Relaxed structures from a DFT study of C (Fd-3m); in uniaxial strain normal to (111)

They can include metastable forms, forms that only their symmetry keeps from distorting, and reference structures, such as a clean host or a free molecule. Many lattices were held, and may come from another functional.

The crystal (C), relaxed in r2SCAN with its uniaxial tensile strain held at 1.2% and no other strain:
{"group": "R-3m", "cell": {"a": 2.516, "c": 6.237}, "sites": [["C", "6c", 0, 0, 0.375]]}

The crystal (C), relaxed in r2SCAN with its uniaxial tensile strain held at 3% and no other strain:
{"group": "R-3m", "cell": {"a": 2.516, "c": 6.348}, "sites": [["C", "6c", 0, 0, 0.3749]]}

The crystal (C), relaxed in r2SCAN with its uniaxial tensile strain held at 6% and no other strain:
{"group": "R-3m", "cell": {"a": 2.516, "c": 6.533}, "sites": [["C", "6c", 0, 0, 0.1256]]}

The crystal (C), relaxed in r2SCAN with its uniaxial tensile strain held at 9% and no other strain:
{"group": "R-3m", "cell": {"a": 2.516, "c": 6.718}, "sites": [["C", "6c", 0, 0, 0.1267]]}

The crystal (C), relaxed in r2SCAN with its uniaxial tensile strain held at 12% and no other strain:
{"group": "R-3m", "cell": {"a": 2.516, "c": 6.903}, "sites": [["C", "6c", 0, 0, 0.1285]]}

The crystal (C), relaxed in r2SCAN with its uniaxial tensile strain held at 15% and no other strain:
{"group": "R-3m", "cell": {"a": 2.516, "c": 7.088}, "sites": [["C", "6c", 0, 0, 0.1325]]}

The crystal (C), relaxed in r2SCAN with its uniaxial tensile strain held at 14.25% and no other strain:
{"group": "R-3m", "cell": {"a": 2.516, "c": 7.042}, "sites": [["C", "6c", 0, 0, 0.1308]]}

The crystal (C), relaxed in r2SCAN with its uniaxial tensile strain held at 13.5% and no other strain:
{"group": "R-3m", "cell": {"a": 2.516, "c": 6.995}, "sites": [["C", "6c", 0, 0, 0.13]]}

The crystal (C), relaxed in r2SCAN with its uniaxial tensile strain held at 12.81% and no other strain:
{"group": "R-3m", "cell": {"a": 2.516, "c": 6.953}, "sites": [["C", "6c", 0, 0, 0.1293]]}

The crystal (C), relaxed in PBEsol with its uniaxial tensile strain held at 1.2% and no other strain:
{"group": "R-3m", "cell": {"a": 2.513, "c": 6.23}, "sites": [["C", "6c", 0, 0, 0.1249]]}

The crystal (C), relaxed in PBEsol with its uniaxial tensile strain held at 3% and no other strain:
{"group": "R-3m", "cell": {"a": 2.513, "c": 6.341}, "sites": [["C", "6c", 0, 0, 0.1249]]}

The crystal (C), relaxed in PBEsol with its uniaxial tensile strain held at 6% and no other strain:
{"group": "R-3m", "cell": {"a": 2.513, "c": 6.526}, "sites": [["C", "6c", 0, 0, 0.1253]]}

The crystal (C), relaxed in PBEsol with its uniaxial tensile strain held at 9% and no other strain:
{"group": "R-3m", "cell": {"a": 2.513, "c": 6.71}, "sites": [["C", "6c", 0, 0, 0.1263]]}

The crystal (C), relaxed in PBEsol with its uniaxial tensile strain held at 12% and no other strain:
{"group": "R-3m", "cell": {"a": 2.513, "c": 6.895}, "sites": [["C", "6c", 0, 0, 0.1279]]}

The crystal (C), relaxed in PBEsol with its uniaxial tensile strain held at 15% and no other strain:
{"group": "R-3m", "cell": {"a": 2.513, "c": 7.08}, "sites": [["C", "6c", 0, 0, 0.131]]}

The crystal (C), relaxed in PBEsol with its uniaxial tensile strain held at 13.08% and no other strain:
{"group": "R-3m", "cell": {"a": 2.513, "c": 6.962}, "sites": [["C", "6c", 0, 0, 0.1289]]}

The crystal (C), relaxed in RPBE with its uniaxial tensile strain held at 1.2% and no other strain:
{"group": "R-3m", "cell": {"a": 2.537, "c": 6.289}, "sites": [["C", "6c", 0, 0, 0.375]]}

The crystal (C), relaxed in RPBE with its uniaxial tensile strain held at 3% and no other strain:
{"group": "R-3m", "cell": {"a": 2.537, "c": 6.401}, "sites": [["C", "6c", 0, 0, 0.375]]}

The crystal (C), relaxed in RPBE with its uniaxial tensile strain held at 6% and no other strain:
{"group": "R-3m", "cell": {"a": 2.537, "c": 6.588}, "sites": [["C", "6c", 0, 0, 0.1256]]}

The crystal (C), relaxed in RPBE with its uniaxial tensile strain held at 9% and no other strain:
{"group": "R-3m", "cell": {"a": 2.537, "c": 6.774}, "sites": [["C", "6c", 0, 0, 0.1267]]}

The crystal (C), relaxed in RPBE with its uniaxial tensile strain held at 15% and no other strain:
{"group": "R-3m", "cell": {"a": 2.537, "c": 7.147}, "sites": [["C", "6c", 0, 0, 0.133]]}

The crystal (C), relaxed in RPBE with its uniaxial tensile strain held at 12% and no other strain:
{"group": "R-3m", "cell": {"a": 2.537, "c": 6.961}, "sites": [["C", "6c", 0, 0, 0.1287]]}

The crystal (C), relaxed in RPBE with its uniaxial tensile strain held at 14.25% and no other strain:
{"group": "R-3m", "cell": {"a": 2.537, "c": 7.1}, "sites": [["C", "6c", 0, 0, 0.131]]}

The crystal (C), relaxed in RPBE with its uniaxial tensile strain held at 13.5% and no other strain:
{"group": "R-3m", "cell": {"a": 2.537, "c": 7.054}, "sites": [["C", "6c", 0, 0, 0.1302]]}

The crystal (C), relaxed in RPBE with its uniaxial tensile strain held at 12.83% and no other strain:
{"group": "R-3m", "cell": {"a": 2.537, "c": 7.012}, "sites": [["C", "6c", 0, 0, 0.1294]]}
